Relaxed structures from a DFT study of Ta on Al's site in Al7BN8 (Cm)

They can include metastable forms and reference structures, such as a clean host or a free molecule. Learned potentials proposed many of the starting structures, and made any amorphous part.

A periodic cell (Al41B6N48Ta, charge -4), relaxed in r2SCAN:
96
Lattice="9.7657 0 0.0055 4.8829 -9.1373 0.0027 -0.0177 0 -10.5579" pbc="T T T"
Ta 10.359 -9.134 -10.487
N 12.888 -6.18 -10.483
Al 4.998 -6.108 -10.523
N 8.004 -2.958 -10.486
Al 9.879 -3.029 -10.52
Al 9.678 0.001 -10.456
N 5.562 -7.611 -9.663
Al 7.43 -7.643 -9.698
Al 2.547 -1.496 -9.7
N 10.443 -1.525 -9.66
N 10.382 -7.397 -9.568
Al 12.239 -4.665 -9.602
N 5.477 -4.572 -9.617
N 10.361 -4.564 -9.615
Al 7.357 -4.474 -9.603
N 5.497 -1.74 -9.571
Al 12.367 -7.757 -9.46
Al 7.476 -1.382 -9.466
Al 4.871 -7.69 -7.911
N 7.948 -7.725 -7.854
N 3.065 -1.414 -7.856
Al 9.752 -1.448 -7.908
Al 9.853 -7.587 -7.8
N 3.017 -4.634 -7.766
Al 4.929 -4.617 -7.837
N 7.903 -4.505 -7.762
Al 9.813 -4.521 -7.835
Al 4.971 -1.552 -7.804
N 12.753 -7.28 -7.653
N 7.866 -1.857 -7.66
Al 7.432 0 -7.164
B 2.474 -0.002 -7.067
Al 7.364 -6.158 -6.963
N 5.523 -6.146 -7
N 10.557 -6.019 -6.964
N 5.676 -3.119 -6.966
Al 2.48 -2.981 -6.966
N 10.405 -2.991 -6.998
N 0.86 0 -7.038
N 5.55 0 -6.992
B 12.221 -6.013 -6.94
B 7.337 -3.125 -6.944
N 2.976 -0.001 -5.603
N 12.76 -6.024 -5.351
N 7.878 -3.114 -5.354
Al 4.899 -6.118 -5.269
Al 9.781 -3.019 -5.266
Al 0.158 0 -5.288
N 8.035 0 -5.339
N 7.994 -6.142 -5.211
Al 9.864 -6.063 -5.238
Al 4.981 -3.075 -5.241
N 3.112 -2.995 -5.215
Al 4.841 -0.001 -5.247
N 5.532 -7.61 -4.354
N 10.404 -7.602 -4.404
Al 12.277 -7.633 -4.437
N 5.521 -1.535 -4.406
Al 7.396 -1.505 -4.439
N 10.413 -1.527 -4.351
Al 7.449 -7.74 -4.274
N 5.489 -4.612 -4.334
Al 7.373 -4.635 -4.32
Al 2.491 -4.502 -4.323
N 10.372 -4.525 -4.331
Al 2.564 -1.398 -4.278
Al 9.72 -7.661 -2.653
Al 4.836 -1.478 -2.657
N 12.86 -7.73 -2.623
Al 5.015 -7.626 -2.572
Al 9.821 -4.597 -2.559
Al 4.939 -4.541 -2.561
Al 9.899 -1.511 -2.568
N 7.979 -1.41 -2.624
N 7.911 -4.613 -2.482
N 3.03 -4.525 -2.485
N 7.856 -7.265 -2.401
N 2.97 -1.874 -2.406
N 5.798 0 -1.964
B 7.396 0 -1.939
Al 2.591 0 -1.841
Al 12.27 -6.183 -1.679
N 10.416 -6.144 -1.728
N 5.679 -6.04 -1.713
B 7.338 -6.002 -1.673
B 2.453 -3.137 -1.677
N 10.562 -3.098 -1.709
N 5.531 -2.993 -1.73
Al 7.386 -2.955 -1.681
N 0.681 0.001 -1.669
N 12.602 -9.136 -0.418
N 7.867 -5.997 -0.088
N 2.983 -3.142 -0.091
Al 9.744 -6.019 -0.014
Al 4.859 -3.118 -0.016
N 3.252 -0.002 -0.021

A periodic cell (Al41B6N48Ta, charge -4, atomic moments summing to 1.2 μB), relaxed in r2SCAN:
96
Lattice="9.7657 0 0.0055 4.8829 -9.1373 0.0027 -0.0177 0 -10.5579" pbc="T T T"
N 12.873 -6.164 -10.489
Al 4.978 -6.108 -10.523
N 7.99 -2.974 -10.491
Al 9.861 -3.029 -10.52
Al 9.708 0.001 -10.536
N 5.515 -7.631 -9.652
Al 7.407 -7.648 -9.692
Al 2.523 -1.491 -9.695
Al 12.233 -4.653 -9.606
N 5.472 -4.577 -9.621
N 10.355 -4.56 -9.618
Al 7.35 -4.485 -9.608
N 10.396 -1.506 -9.648
Al 12.309 -7.722 -9.492
N 10.381 -7.398 -9.533
N 5.5 -1.74 -9.536
Al 7.426 -1.415 -9.496
Al 4.891 -7.642 -7.882
Al 9.772 -1.496 -7.879
N 7.918 -7.732 -7.84
Al 9.832 -7.595 -7.802
N 3.022 -4.637 -7.769
Al 4.934 -4.597 -7.842
N 7.907 -4.501 -7.766
Al 9.818 -4.541 -7.839
Al 4.952 -1.544 -7.805
N 3.038 -1.408 -7.843
N 12.775 -7.292 -7.662
N 7.89 -1.845 -7.667
Al 7.413 0 -7.162
B 2.461 -0.001 -7.059
N 5.531 -6.119 -6.991
Al 7.369 -6.145 -6.96
N 10.565 -6.031 -6.963
N 5.684 -3.106 -6.965
Al 2.486 -2.994 -6.963
N 10.413 -3.018 -6.988
N 0.824 0 -7.042
N 5.538 0 -6.983
B 12.234 -6.024 -6.943
B 7.35 -3.114 -6.946
N 2.969 -0.001 -5.591
N 12.765 -6.027 -5.351
N 7.883 -3.111 -5.355
Al 4.9 -6.108 -5.262
Al 9.784 -3.029 -5.259
Al 0.147 0 -5.284
N 8.028 -0.001 -5.337
N 8.003 -6.133 -5.214
Al 9.874 -6.063 -5.236
Al 4.991 -3.075 -5.239
N 3.12 -3.005 -5.218
Al 4.843 -0.001 -5.237
N 5.541 -7.607 -4.368
N 10.406 -7.599 -4.401
Al 12.277 -7.635 -4.431
N 5.523 -1.539 -4.403
Al 7.395 -1.504 -4.433
N 10.422 -1.53 -4.365
Al 7.453 -7.721 -4.284
N 5.493 -4.609 -4.324
Al 7.377 -4.632 -4.316
Al 2.495 -4.506 -4.319
N 10.376 -4.529 -4.321
Al 2.569 -1.417 -4.288
Al 4.838 -1.46 -2.651
Al 9.721 -7.678 -2.649
N 12.889 -7.721 -2.626
Al 5.035 -7.615 -2.585
Al 9.918 -1.522 -2.583
N 8.007 -1.418 -2.628
N 7.909 -4.614 -2.479
Al 9.82 -4.608 -2.547
N 3.029 -4.524 -2.482
Al 4.938 -4.53 -2.55
N 7.849 -7.264 -2.412
N 2.964 -1.874 -2.417
N 5.875 0 -1.993
B 7.46 0 -1.932
Al 2.61 0 -1.83
N 10.413 -6.156 -1.719
Al 12.268 -6.185 -1.682
N 5.677 -6.038 -1.708
B 7.331 -6.005 -1.675
B 2.448 -3.132 -1.678
N 10.56 -3.099 -1.704
N 5.529 -2.981 -1.721
Al 7.384 -2.953 -1.685
N 0.708 0 -1.711
N 7.827 0 -0.406
N 7.854 -6.013 -0.084
N 2.972 -3.124 -0.088
Al 9.739 -6.045 0.005
Al 4.856 -3.092 0.002
N 3.193 -0.001 -0.012
Ta 5.467 0 -0.012

A periodic cell (Al41B6N48Ta, charge -3, atomic moments summing to 0.6 μB), relaxed in r2SCAN:
96
Lattice="9.7657 0 0.0055 4.8829 -9.1373 0.0027 -0.0177 0 -10.5579" pbc="T T T"
Ta 10.299 -9.133 -10.479
N 12.875 -6.166 -10.484
Al 4.984 -6.104 -10.528
N 7.992 -2.971 -10.487
Al 9.867 -3.032 -10.524
Al 9.698 0.001 -10.533
N 5.514 -7.634 -9.66
Al 7.402 -7.637 -9.694
Al 2.52 -1.501 -9.696
N 10.397 -1.502 -9.656
N 10.381 -7.395 -9.559
Al 2.471 -4.651 -9.605
N 5.475 -4.576 -9.613
N 10.358 -4.56 -9.611
Al 7.355 -4.486 -9.601
N 5.498 -1.74 -9.564
Al 12.342 -7.717 -9.486
Al 7.454 -1.421 -9.488
N 7.929 -7.724 -7.858
Al 4.907 -7.639 -7.879
Al 9.788 -1.499 -7.877
N 3.049 -1.415 -7.861
Al 9.837 -7.588 -7.789
N 3.025 -4.645 -7.767
Al 4.936 -4.603 -7.833
N 7.911 -4.494 -7.764
Al 9.82 -4.534 -7.83
Al 4.957 -1.549 -7.794
N 12.78 -7.307 -7.671
N 7.894 -1.832 -7.674
B 2.464 -0.002 -7.074
Al 7.408 -0.001 -7.141
N 5.539 -6.123 -6.991
Al 7.378 -6.141 -6.957
N 10.572 -6.034 -6.97
N 5.689 -3.103 -6.972
Al 2.494 -2.997 -6.96
N 10.42 -3.013 -6.987
N 0.828 0 -7.049
N 5.537 0.001 -6.99
B 12.239 -6.026 -6.941
B 7.354 -3.113 -6.943
N 2.969 -0.001 -5.611
N 12.767 -6.031 -5.358
N 7.885 -3.106 -5.359
Al 4.904 -6.11 -5.261
Al 9.786 -3.028 -5.258
Al 0.151 0 -5.283
N 8.031 -0.001 -5.337
N 8.006 -6.139 -5.211
Al 9.877 -6.066 -5.237
Al 4.994 -3.071 -5.24
N 3.123 -2.998 -5.214
Al 4.836 -0.001 -5.238
N 5.536 -7.608 -4.362
N 10.41 -7.606 -4.4
Al 12.282 -7.636 -4.431
N 5.527 -1.532 -4.401
Al 7.399 -1.503 -4.432
N 10.418 -1.529 -4.36
Al 7.451 -7.733 -4.285
N 5.495 -4.607 -4.331
Al 7.379 -4.631 -4.322
Al 2.497 -4.507 -4.325
N 10.378 -4.531 -4.328
Al 2.567 -1.405 -4.288
Al 9.72 -7.66 -2.659
Al 4.837 -1.479 -2.66
N 12.863 -7.734 -2.613
Al 5.021 -7.619 -2.584
Al 9.82 -4.599 -2.558
Al 4.938 -4.539 -2.561
Al 9.906 -1.519 -2.581
N 7.983 -1.406 -2.613
N 7.909 -4.616 -2.481
N 3.028 -4.523 -2.483
N 7.855 -7.266 -2.406
N 2.969 -1.873 -2.411
Al 2.606 -0.001 -1.876
N 5.803 -0.001 -1.927
B 7.422 -0.001 -1.924
Al 12.265 -6.179 -1.683
N 10.409 -6.149 -1.725
N 5.676 -6.042 -1.711
B 7.33 -6 -1.676
B 2.447 -3.139 -1.678
N 10.56 -3.097 -1.707
N 5.526 -2.99 -1.728
Al 7.381 -2.961 -1.685
N 0.703 0 -1.697
N 7.757 0.001 -0.39
N 7.857 -6.013 -0.082
N 2.974 -3.124 -0.085
Al 9.739 -6.009 -0.015
Al 4.855 -3.126 -0.017
N 3.249 0 -0.024

A periodic cell (Al41B6N48Ta, charge -3, atomic moments summing to 1.6 μB), relaxed in r2SCAN:
96
Lattice="9.7657 0 0.0055 4.8829 -9.1373 0.0027 -0.0177 0 -10.5579" pbc="T T T"
Al 4.843 -3.093 -10.552
N 12.883 -6.156 -10.498
Al 4.99 -6.116 -10.524
Al 9.726 -6.044 -10.55
N 8 -2.981 -10.5
Al 9.872 -3.022 -10.521
N 3.17 -0.001 -10.529
Al 9.688 0.001 -10.517
Al 7.403 -7.649 -9.657
Al 2.52 -1.489 -9.659
N 5.516 -7.634 -9.642
Al 2.472 -4.645 -9.625
N 5.477 -4.58 -9.63
N 10.361 -4.557 -9.628
Al 7.355 -4.493 -9.621
N 10.396 -1.503 -9.638
Al 12.311 -7.709 -9.496
N 10.381 -7.399 -9.53
N 5.5 -1.739 -9.534
Al 7.428 -1.427 -9.499
Al 4.89 -7.643 -7.875
Al 4.935 -4.6 -7.85
Al 9.772 -1.494 -7.871
N 7.921 -7.742 -7.802
Al 9.837 -7.589 -7.799
N 3.024 -4.636 -7.782
N 7.909 -4.502 -7.779
Al 9.82 -4.539 -7.848
Al 4.956 -1.549 -7.802
N 3.041 -1.398 -7.805
N 12.774 -7.293 -7.666
N 7.889 -1.844 -7.67
Al 7.418 0 -7.169
N 5.53 -6.117 -6.99
Al 7.367 -6.132 -6.967
N 10.567 -6.028 -6.967
B 12.23 -6.026 -6.952
N 5.685 -3.109 -6.968
B 7.346 -3.113 -6.955
Al 2.483 -3.007 -6.97
N 10.412 -3.02 -6.988
N 0.833 0 -7.021
B 2.46 -0.001 -7.023
N 5.543 0 -6.994
N 2.983 -0.001 -5.496
N 12.758 -6.031 -5.356
N 7.876 -3.107 -5.359
Al 4.89 -6.104 -5.268
Al 9.772 -3.034 -5.265
Al 0.13 0 -5.28
Al 4.875 0 -5.262
N 8.018 0 -5.337
N 8.003 -6.11 -5.224
Al 9.876 -6.057 -5.243
Al 4.993 -3.08 -5.245
N 3.12 -3.027 -5.227
N 5.529 -7.604 -4.365
N 10.392 -7.603 -4.4
Al 12.271 -7.633 -4.439
N 5.509 -1.534 -4.402
Al 7.389 -1.505 -4.441
N 10.41 -1.533 -4.363
Al 7.419 -7.65 -4.328
N 5.493 -4.61 -4.326
Al 7.375 -4.619 -4.321
Al 2.493 -4.519 -4.323
N 10.376 -4.527 -4.324
Al 2.535 -1.488 -4.331
N 12.87 -7.717 -2.63
Al 5.009 -7.623 -2.585
Al 9.774 -7.634 -2.636
Al 9.831 -4.592 -2.551
Al 4.949 -4.545 -2.553
Al 4.89 -1.503 -2.638
Al 9.892 -1.515 -2.582
N 7.988 -1.422 -2.631
N 7.88 -7.359 -2.454
N 7.918 -4.65 -2.483
N 3.037 -4.489 -2.485
N 2.994 -1.779 -2.459
N 5.845 0.001 -1.999
B 7.441 -0.001 -1.934
Al 12.277 -6.162 -1.683
N 5.693 -6.064 -1.719
N 10.424 -6.133 -1.715
B 7.337 -6.047 -1.686
B 2.454 -3.092 -1.688
N 10.577 -3.073 -1.715
N 5.541 -3.003 -1.717
Al 7.394 -2.977 -1.686
N 0.689 0 -1.7
Al 2.569 0 -1.729
N 7.804 0 -0.41
N 7.858 -6.04 -0.1
N 2.976 -3.098 -0.104
Ta 5.463 0 -0.005

A periodic cell (Al41B6N48Ta, charge -1, atomic moments summing to 0.8 μB), relaxed in r2SCAN:
96
Lattice="9.7657 0 0.0055 4.8829 -9.1373 0.0027 -0.0177 0 -10.5579" pbc="T T T"
Ta 10.315 -9.135 -10.493
Al 4.996 -6.13 -10.527
N 12.888 -6.137 -10.511
N 8.004 -3.002 -10.513
Al 9.877 -3.008 -10.525
N 3.179 -0.002 -10.495
N 5.49 -7.664 -9.628
Al 7.397 -7.654 -9.631
Al 2.474 -4.63 -9.64
N 5.483 -4.597 -9.636
Al 7.357 -4.509 -9.636
N 10.366 -4.54 -9.634
Al 2.514 -1.486 -9.633
N 10.372 -1.474 -9.625
Al 12.258 -7.645 -9.536
N 10.353 -7.366 -9.521
N 5.47 -1.77 -9.527
Al 7.376 -1.492 -9.539
Al 4.95 -4.582 -7.857
Al 9.835 -4.556 -7.854
N 7.901 -7.745 -7.766
Al 4.955 -7.595 -7.844
Al 9.814 -7.586 -7.794
N 3.036 -4.669 -7.796
N 7.922 -4.471 -7.794
Al 4.934 -1.553 -7.798
Al 9.836 -1.544 -7.841
N 3.022 -1.397 -7.768
N 12.822 -7.385 -7.711
N 7.937 -1.755 -7.715
Al 7.372 -0.001 -7.106
N 5.547 -6.084 -6.979
Al 7.379 -6.093 -6.967
N 10.59 -6.055 -6.972
B 12.241 -6.064 -6.968
N 5.707 -3.082 -6.974
B 7.358 -3.077 -6.969
N 10.429 -3.053 -6.977
Al 2.495 -3.047 -6.97
N 0.818 0 -7.013
B 2.447 -0.002 -6.991
N 5.52 0 -7
N 12.758 -6.057 -5.375
N 7.875 -3.083 -5.379
N 2.992 -0.002 -5.389
Al 4.886 -6.09 -5.269
Al 9.768 -3.049 -5.266
Al 0.112 -0.001 -5.273
Al 4.892 -0.001 -5.278
N 8.004 -0.001 -5.319
N 8.019 -6.089 -5.236
Al 9.893 -6.067 -5.242
N 3.136 -3.05 -5.239
Al 5.01 -3.072 -5.245
N 5.515 -7.596 -4.374
Al 7.388 -7.592 -4.364
N 10.384 -7.623 -4.38
Al 12.269 -7.639 -4.423
Al 2.504 -1.548 -4.367
N 5.502 -1.516 -4.382
Al 7.386 -1.501 -4.425
N 10.397 -1.542 -4.371
N 5.503 -4.604 -4.33
Al 7.383 -4.606 -4.336
Al 2.501 -4.535 -4.339
N 10.386 -4.534 -4.327
N 12.857 -7.718 -2.609
Al 4.995 -7.625 -2.599
Al 9.837 -7.586 -2.609
Al 4.965 -4.562 -2.561
Al 9.847 -4.576 -2.558
Al 4.953 -1.552 -2.611
Al 9.879 -1.514 -2.596
N 7.975 -1.422 -2.61
N 7.932 -7.491 -2.518
N 7.93 -4.688 -2.494
N 3.049 -4.452 -2.497
N 3.049 -1.649 -2.521
N 5.812 0 -1.938
B 7.446 -0.002 -1.899
N 5.714 -6.095 -1.73
B 7.341 -6.077 -1.696
N 10.438 -6.1 -1.704
Al 12.287 -6.13 -1.687
B 2.459 -3.064 -1.698
N 5.554 -3.037 -1.706
Al 7.403 -3.011 -1.689
N 10.596 -3.042 -1.727
N 0.693 0 -1.723
Al 2.546 -0.001 -1.661
N 7.837 0 -0.358
N 7.851 -6.072 -0.122
N 2.968 -3.068 -0.127
Al 9.735 -6.019 0.006
Al 4.853 -3.119 0.004
Al 9.74 0 -0.016

A periodic cell (Al41B6N48Ta, charge -1, atomic moments summing to 1.7 μB), relaxed in r2SCAN:
96
Lattice="9.7657 0 0.0055 4.8829 -9.1373 0.0027 -0.0177 0 -10.5579" pbc="T T T"
Al 4.852 -3.096 -10.551
Al 5.013 -6.112 -10.53
N 12.904 -6.116 -10.52
Al 9.736 -6.043 -10.549
N 8.021 -3.024 -10.522
Al 9.895 -3.027 -10.527
N 3.147 -0.002 -10.487
Al 9.691 0 -10.503
Al 7.389 -7.652 -9.626
N 5.503 -7.636 -9.631
Al 2.484 -4.618 -9.638
N 5.492 -4.578 -9.635
N 10.375 -4.56 -9.633
Al 7.367 -4.523 -9.634
Al 2.506 -1.488 -9.628
N 10.384 -1.503 -9.628
Al 12.308 -7.609 -9.547
N 10.401 -7.414 -9.538
N 5.519 -1.725 -9.541
Al 7.425 -1.53 -9.55
Al 4.922 -7.633 -7.858
Al 4.946 -4.597 -7.856
Al 9.831 -4.541 -7.853
Al 9.804 -1.505 -7.856
N 7.924 -7.746 -7.771
Al 9.835 -7.588 -7.804
N 3.032 -4.66 -7.795
N 7.918 -4.481 -7.792
Al 4.953 -1.551 -7.807
N 3.043 -1.394 -7.773
N 12.789 -7.365 -7.704
N 7.904 -1.773 -7.708
Al 7.417 -0.001 -7.077
N 5.535 -6.109 -6.988
Al 7.372 -6.107 -6.971
B 12.223 -6.051 -6.965
N 10.58 -6.043 -6.978
N 5.699 -3.094 -6.98
B 7.339 -3.088 -6.967
Al 2.489 -3.032 -6.974
N 10.418 -3.028 -6.986
N 0.843 0 -6.998
B 2.462 -0.001 -6.99
N 5.555 0 -7.014
N 12.753 -6.055 -5.369
N 7.871 -3.083 -5.372
N 3.004 -0.001 -5.388
Al 4.883 -6.097 -5.273
Al 9.886 -6.062 -5.25
Al 5.003 -3.076 -5.253
Al 9.766 -3.041 -5.27
Al 0.127 0 -5.263
Al 4.904 -0.001 -5.293
N 8.017 -0.001 -5.297
N 8.012 -6.091 -5.239
N 3.129 -3.047 -5.241
N 5.512 -7.596 -4.359
Al 7.385 -7.593 -4.364
N 10.385 -7.617 -4.395
Al 12.269 -7.635 -4.409
Al 2.502 -1.546 -4.367
N 5.502 -1.521 -4.397
Al 7.386 -1.504 -4.412
N 10.394 -1.541 -4.356
N 5.5 -4.607 -4.335
Al 7.38 -4.609 -4.339
Al 2.497 -4.53 -4.341
N 10.382 -4.531 -4.333
N 12.851 -7.723 -2.585
Al 4.992 -7.63 -2.579
Al 9.824 -7.58 -2.628
Al 4.967 -4.561 -2.563
Al 9.849 -4.577 -2.561
Al 4.94 -1.558 -2.63
Al 9.874 -1.508 -2.576
N 7.968 -1.417 -2.587
N 7.923 -7.496 -2.517
N 7.932 -4.692 -2.496
N 3.05 -4.448 -2.499
N 3.038 -1.645 -2.52
N 5.804 0 -2.004
B 7.401 -0.002 -1.891
N 5.72 -6.089 -1.73
B 7.345 -6.081 -1.698
N 10.439 -6.106 -1.709
Al 12.288 -6.121 -1.691
B 2.463 -3.059 -1.701
N 5.556 -3.031 -1.711
Al 7.404 -3.02 -1.693
N 10.602 -3.047 -1.728
N 0.663 0 -1.681
Al 2.522 -0.001 -1.648
N 7.771 -0.002 -0.287
N 7.868 -6.079 -0.12
N 2.985 -3.061 -0.123
Ta 5.389 0 -0.025

A periodic cell (Al41B6N48Ta, charge +1, atomic moments summing to 0.7 μB), relaxed in r2SCAN:
96
Lattice="9.7657 0 0.0055 4.8829 -9.1373 0.0027 -0.0177 0 -10.5579" pbc="T T T"
Ta 10.089 -9.133 -10.524
Al 5.013 -6.105 -10.542
N 12.904 -6.077 -10.535
N 8.021 -3.061 -10.537
Al 9.896 -3.032 -10.538
N 3.12 -0.001 -10.485
Al 9.717 0 -10.548
N 5.465 -7.652 -9.629
Al 7.348 -7.632 -9.614
Al 12.302 -7.525 -9.592
N 10.389 -7.425 -9.577
Al 2.482 -4.596 -9.638
N 5.49 -4.577 -9.63
N 10.374 -4.56 -9.628
Al 7.364 -4.542 -9.635
N 5.506 -1.71 -9.582
Al 7.418 -1.612 -9.595
Al 2.466 -1.507 -9.615
N 10.347 -1.485 -9.626
Al 4.95 -4.592 -7.852
N 7.916 -7.732 -7.787
Al 4.959 -7.606 -7.837
Al 9.82 -7.587 -7.797
N 12.808 -7.485 -7.773
N 3.034 -4.698 -7.796
Al 9.834 -4.544 -7.849
N 7.918 -4.441 -7.794
N 7.924 -1.654 -7.777
Al 4.939 -1.549 -7.802
Al 9.841 -1.53 -7.834
N 3.035 -1.407 -7.789
N 5.713 -9.136 -7.007
N 5.544 -6.094 -6.986
Al 7.38 -6.082 -6.969
N 10.595 -6.067 -6.998
B 12.223 -6.076 -6.975
Al 2.497 -3.057 -6.971
N 5.712 -3.068 -7
B 7.34 -3.063 -6.978
N 10.426 -3.041 -6.983
B 2.453 -0.001 -6.983
N 5.539 0.001 -7.019
Al 7.384 -0.001 -6.977
N 12.754 -6.084 -5.391
N 7.871 -3.055 -5.394
N 2.991 -0.001 -5.403
Al 4.887 -6.094 -5.271
Al 9.899 -6.072 -5.252
Al 5.017 -3.066 -5.254
N 3.144 -3.047 -5.251
Al 9.77 -3.043 -5.268
Al 0.134 0.001 -5.256
Al 4.888 0 -5.286
N 8.024 -0.001 -5.256
N 8.026 -6.09 -5.248
N 5.509 -7.592 -4.357
Al 7.384 -7.585 -4.372
N 10.391 -7.629 -4.384
Al 12.273 -7.641 -4.379
Al 7.385 -4.604 -4.359
Al 2.503 -4.534 -4.362
Al 2.5 -1.553 -4.374
N 5.509 -1.507 -4.387
Al 7.391 -1.498 -4.381
N 10.391 -1.544 -4.355
N 5.506 -4.601 -4.35
N 10.389 -4.536 -4.347
Al 4.987 -7.625 -2.583
Al 9.83 -7.576 -2.628
Al 4.966 -4.564 -2.582
Al 9.848 -4.573 -2.58
Al 4.947 -1.563 -2.631
Al 9.871 -1.513 -2.58
N 12.837 -7.743 -2.532
N 7.929 -7.497 -2.517
N 7.93 -4.697 -2.512
N 3.048 -4.444 -2.515
N 3.045 -1.643 -2.52
N 7.956 -1.397 -2.534
N 5.796 0 -1.907
B 7.395 -0.002 -1.841
N 5.72 -6.09 -1.737
B 7.34 -6.084 -1.717
N 10.434 -6.097 -1.716
Al 12.28 -6.097 -1.701
B 2.457 -3.056 -1.719
N 5.55 -3.04 -1.718
Al 7.397 -3.043 -1.703
N 10.602 -3.046 -1.734
N 0.665 0 -1.696
Al 2.516 -0.001 -1.692
N 7.859 -6.095 -0.115
N 2.976 -3.045 -0.119
N 7.771 -0.001 -0.103
Al 9.742 -6.004 -0.017
Al 4.858 -3.131 -0.018

A periodic cell (Al41B6N48Ta, charge +2), relaxed in r2SCAN:
96
Lattice="9.7657 0 0.0055 4.8829 -9.1373 0.0027 -0.0177 0 -10.5579" pbc="T T T"
Al 9.888 -3.042 -10.551
N 12.882 -6.096 -10.549
Ta 7.444 -7.579 -9.695
N 10.371 -7.585 -9.69
Al 12.264 -7.589 -9.661
N 5.467 -7.638 -9.635
Al 2.489 -4.61 -9.646
N 10.371 -4.581 -9.633
N 5.503 -4.549 -9.647
Al 7.375 -4.456 -9.632
Al 2.47 -1.555 -9.635
N 5.473 -1.558 -9.631
Al 7.359 -1.549 -9.645
N 10.37 -1.49 -9.633
N 8.091 -7.334 -7.965
Al 9.942 -7.551 -7.88
Al 4.953 -4.576 -7.866
Al 9.826 -4.551 -7.857
Al 9.791 -1.569 -7.866
Al 4.945 -7.618 -7.8
N 12.809 -7.509 -7.814
N 3.049 -4.71 -7.813
N 7.908 -4.35 -7.796
N 7.896 -1.63 -7.809
Al 4.951 -1.506 -7.849
N 2.996 -1.418 -7.757
N 10.398 -9.107 -7.023
N 5.549 -6.091 -7
N 10.631 -6.055 -7.013
B 12.232 -6.066 -6.982
Al 7.381 -5.954 -6.968
Al 2.485 -3.122 -6.966
N 5.689 -3.037 -7.024
B 7.33 -3.02 -7.008
N 10.419 -3.049 -6.994
N 0.837 -0.063 -6.993
Al 7.365 -0.001 -6.99
B 2.312 -0.405 -6.789
N 12.752 -6.101 -5.406
N 7.853 -3.038 -5.408
N 2.947 -0.074 -5.427
Al 4.878 -6.095 -5.277
N 8.019 -6.092 -5.265
Al 9.897 -6.091 -5.269
N 3.131 -3.073 -5.257
Al 5.008 -3.054 -5.266
Al 9.748 -3.052 -5.278
Al 4.872 -0.015 -5.305
N 8 -0.004 -5.268
Al 0.091 -0.018 -5.228
N 10.357 -7.652 -4.385
Al 12.245 -7.651 -4.382
N 5.494 -7.603 -4.373
Al 7.364 -7.591 -4.407
Al 2.491 -4.559 -4.371
N 5.496 -4.599 -4.37
Al 7.373 -4.592 -4.384
N 10.379 -4.547 -4.37
N 5.484 -1.501 -4.378
Al 7.364 -1.494 -4.379
Al 2.482 -1.62 -4.337
N 10.375 -1.561 -4.349
Al 4.955 -7.629 -2.598
Al 9.838 -7.606 -2.608
N 7.915 -4.691 -2.554
Al 9.839 -4.576 -2.602
Al 4.953 -4.546 -2.6
Al 4.963 -1.543 -2.6
Al 9.83 -1.522 -2.58
N 12.805 -7.749 -2.538
N 7.915 -7.499 -2.548
N 3.039 -4.444 -2.527
N 3.045 -1.676 -2.525
N 7.92 -1.39 -2.534
N 5.712 -6.088 -1.76
N 10.435 -6.091 -1.754
B 7.333 -6.049 -1.824
Al 2.501 -0.034 -1.778
N 5.711 -0.002 -1.776
B 7.344 -0.004 -1.764
Al 12.273 -6.099 -1.73
B 2.455 -3.073 -1.731
N 10.592 -3.051 -1.741
N 5.547 -3.046 -1.722
Al 7.384 -3.038 -1.72
N 0.667 0 -1.719
N 7.907 -5.996 -0.221
N 2.986 -3.064 -0.115
N 7.852 -0.003 -0.133
Al 4.984 -6.043 -0.023
Al 9.849 -6.049 -0.037
Al 4.885 -3.049 -0.012
N 8.034 -3.016 0.004
N 3.191 -0.079 -0.018
Al 5.114 -0.029 -0.018
Al 9.729 -0.041 -0.028
